Relaxed surfaces of InTl3K4Al4Na4F24 (P-43m)

Miller indices refer to the conventional cell with roughly a = 8.2 Å. A slab's termination, or an adsorbate's site, needn't be the most stable one. Unless it was free, the lattice is the bulk crystal's, which may come from another functional.

A (110) slab (12 Al, 72 F, 3 In, 12 K, 12 Na and 9 Tl atoms), relaxed in r2SCAN+rVV10 with the first 48 atoms held:
120
Lattice="8.1487 0 0 0 11.5241 0 0 0 32.5365" pbc="T T F"
F 6.113 1.598 13.232
F 6.114 4.168 13.232
F 6.114 7.356 13.232
F 6.113 9.926 13.232
F 2.036 1.285 13.546
F 2.035 4.478 13.542
F 2.035 7.046 13.542
F 2.036 10.239 13.546
F 0.219 0 14.832
Al 2.036 0 14.831
F 3.853 0 14.83
Na 6.111 0 14.829
K 0 2.881 14.829
Tl 4.074 2.881 14.829
F 0.219 5.762 14.826
Al 2.036 5.762 14.827
F 3.853 5.762 14.827
Na 6.111 5.762 14.829
K 0 8.643 14.829
Tl 4.074 8.643 14.829
F 2.035 1.284 16.116
F 2.036 4.477 16.112
F 2.036 7.047 16.112
F 2.035 10.24 16.116
F 6.114 1.594 16.426
F 6.113 4.164 16.425
F 6.113 7.36 16.425
F 6.114 9.93 16.426
In 0 0 17.71
K 4.074 0 17.71
Na 2.037 2.881 17.71
F 4.296 2.88 17.71
Al 6.113 2.879 17.71
F 7.929 2.878 17.71
Tl 0 5.762 17.71
K 4.074 5.762 17.71
Na 2.037 8.643 17.71
F 4.296 8.644 17.71
Al 6.113 8.645 17.71
F 7.929 8.646 17.71
F 6.114 1.594 18.994
F 6.113 4.164 18.994
F 6.113 7.36 18.994
F 6.114 9.93 18.994
F 2.035 1.284 19.304
F 2.036 4.477 19.308
F 2.036 7.047 19.308
F 2.035 10.24 19.304
F 2.002 1.342 7.913
F 1.997 4.42 7.921
F 1.997 7.104 7.921
F 2.002 10.182 7.913
Tl 3.838 2.881 8.714
Tl 3.838 8.643 8.714
F 0.187 0 9.148
Al 2.031 0 9.074
F 3.875 0 9.111
Al 2.029 5.762 9.081
F 3.872 5.762 9.116
Na 6.088 0 9.218
K 0.201 2.879 9.214
F 0.185 5.762 9.163
Na 6.085 5.762 9.219
K 0.201 8.645 9.214
F 2.08 1.285 10.405
F 2.077 4.479 10.414
F 2.077 7.046 10.414
F 2.08 10.24 10.405
F 6.147 1.612 10.646
F 6.147 4.15 10.644
F 6.147 7.374 10.644
F 6.147 9.913 10.646
K 4.065 0 11.948
F 4.31 2.882 11.912
Al 6.114 2.883 11.938
K 4.07 5.762 11.948
F 4.31 8.642 11.912
Al 6.114 8.641 11.938
Tl 0.02 0 11.98
Na 2.075 2.879 11.983
F 7.941 2.882 11.968
In 0.033 5.762 11.976
Na 2.075 8.645 11.983
F 7.941 8.642 11.968
F 3.869 5.762 20.55
F 0.231 0 20.638
Al 2.034 0 20.606
F 3.858 0 20.58
Na 6.142 0 20.557
Tl 4.083 2.887 20.552
K 8.136 2.905 20.596
F 0.235 5.762 20.603
Al 2.033 5.762 20.596
Na 6.163 5.762 20.57
Tl 4.083 8.637 20.552
K 8.136 8.619 20.596
F 2.067 1.273 21.904
F 2.086 4.49 21.876
F 2.086 7.034 21.876
F 2.067 10.251 21.904
F 6.118 4.155 22.129
F 6.118 7.369 22.129
F 6.13 1.584 22.158
F 6.13 9.94 22.158
K 4.263 0 23.343
Na 1.99 2.918 23.328
K 4.207 5.762 23.264
Na 1.99 8.606 23.328
F 4.26 2.922 23.435
F 7.928 2.903 23.426
F 4.26 8.602 23.435
F 7.928 8.621 23.426
Al 6.097 2.898 23.456
Al 6.097 8.626 23.456
Tl 7.886 0 23.799
In 7.824 5.762 24.273
F 6.11 4.299 24.615
F 6.11 7.225 24.615
F 6.074 1.594 24.655
F 6.074 9.93 24.655
